Relaxed structures: Fm-3m KF(100) on I4/mmm Na3PaF8(001)

2 cells of KF(100) on 1 of Na3PaF8(001), with [010] along [100]; the film is strained by +1.7% and +1.7% in the plane and −0.4% along its normal. The learned potential PET-MAD placed the film on the substrate, for up to three pairs of terminations. DFT then relaxed up to 6 Å on each side of the interface, with the rest of the substrate held and the rest of the film rigid, and the same atoms of each slab alone.

The interface (46 F, 14 K, 12 Na and 4 Pa atoms), relaxed in r2SCAN+rVV10:
76
Lattice="5.3658 0 0 0 5.3658 0 0 0 51.84" pbc="T T F"
Na 5.36 2.684 6.605
F 1.279 1.288 7.613
F 4.081 1.289 7.612
F 1.277 4.085 7.613
F 4.084 4.086 7.615
Pa 5.365 0.003 8.9
Na 2.684 2.683 8.94
F 1.289 1.272 10.191
F 4.095 1.29 10.193
F 1.273 4.078 10.189
F 4.083 4.093 10.193
Na 0.001 2.684 11.628
Na 2.682 5.363 11.619
F 1.41 1.41 13.045
F 3.956 1.41 13.045
F 1.41 3.956 13.045
F 3.956 3.956 13.045
Na 0 0 14.317
Pa 2.683 2.683 14.317
F 1.41 1.41 15.59
F 3.956 1.41 15.59
F 1.41 3.956 15.59
F 3.956 3.956 15.59
Na 2.683 0 16.994
Na 0 2.683 16.994
F 1.273 1.273 18.398
F 4.093 1.273 18.398
F 1.273 4.093 18.398
F 4.093 4.093 18.398
Pa 0 0 19.671
Na 2.683 2.683 19.671
F 1.273 1.273 20.944
F 4.093 1.273 20.944
F 1.273 4.093 20.944
F 4.093 4.093 20.944
Na 2.673 0.004 22.368
Na 5.345 2.686 22.354
F 1.391 1.479 23.71
F 3.907 3.873 23.726
F 1.37 4.029 23.835
F 3.914 1.339 23.93
Na 5.313 5.339 25.032
Pa 2.612 2.7 25.078
F 1.278 1.362 26.227
F 3.827 4.123 26.244
F 1.319 3.878 26.418
F 3.795 1.581 26.542
Na 2.512 0.044 27.356
K 5.056 0.325 29.382
K 2.332 2.909 29.411
F 2.361 0.24 29.465
F 5.016 3.002 29.585
K 2.344 0.277 32.084
F 5.027 0.308 32.051
F 2.333 2.958 32.059
K 5.017 2.987 32.103
F 2.337 0.3 34.71
K 5.02 0.3 34.71
K 2.337 2.983 34.71
F 5.02 2.983 34.71
K 2.337 0.3 37.339
F 5.02 0.3 37.339
F 2.337 2.983 37.339
K 5.02 2.983 37.339
F 2.337 0.3 39.967
K 5.02 0.3 39.967
K 2.337 2.983 39.967
F 5.02 2.983 39.967
K 2.347 0.308 42.598
F 5.019 0.303 42.61
F 2.336 2.986 42.61
K 5.03 2.991 42.598
F 2.335 0.298 45.208
K 5.02 0.3 45.229
K 2.337 2.983 45.229
F 5.018 2.981 45.208

The strained slab of Fm-3m KF(100) alone (14 F and 14 K atoms), relaxed in r2SCAN+rVV10:
28
Lattice="5.3658 0 0 0 5.3658 0 0 0 28.8" pbc="T T F"
F 2.334 0.301 6.528
K 5.017 0.301 6.51
K 2.334 2.984 6.51
F 5.017 2.984 6.528
K 2.335 0.301 9.144
F 5.017 0.302 9.135
F 2.334 2.985 9.135
K 5.018 2.984 9.144
F 2.335 0.301 11.772
K 5.018 0.301 11.772
K 2.335 2.984 11.772
F 5.018 2.984 11.772
K 2.335 0.301 14.4
F 5.018 0.301 14.4
F 2.335 2.984 14.4
K 5.018 2.984 14.4
F 2.335 0.301 17.029
K 5.018 0.301 17.029
K 2.335 2.984 17.029
F 5.018 2.984 17.029
K 2.345 0.309 19.66
F 5.017 0.304 19.672
F 2.334 2.987 19.672
K 5.027 2.992 19.66
F 2.333 0.299 22.27
K 5.017 0.301 22.29
K 2.334 2.984 22.29
F 5.016 2.982 22.27
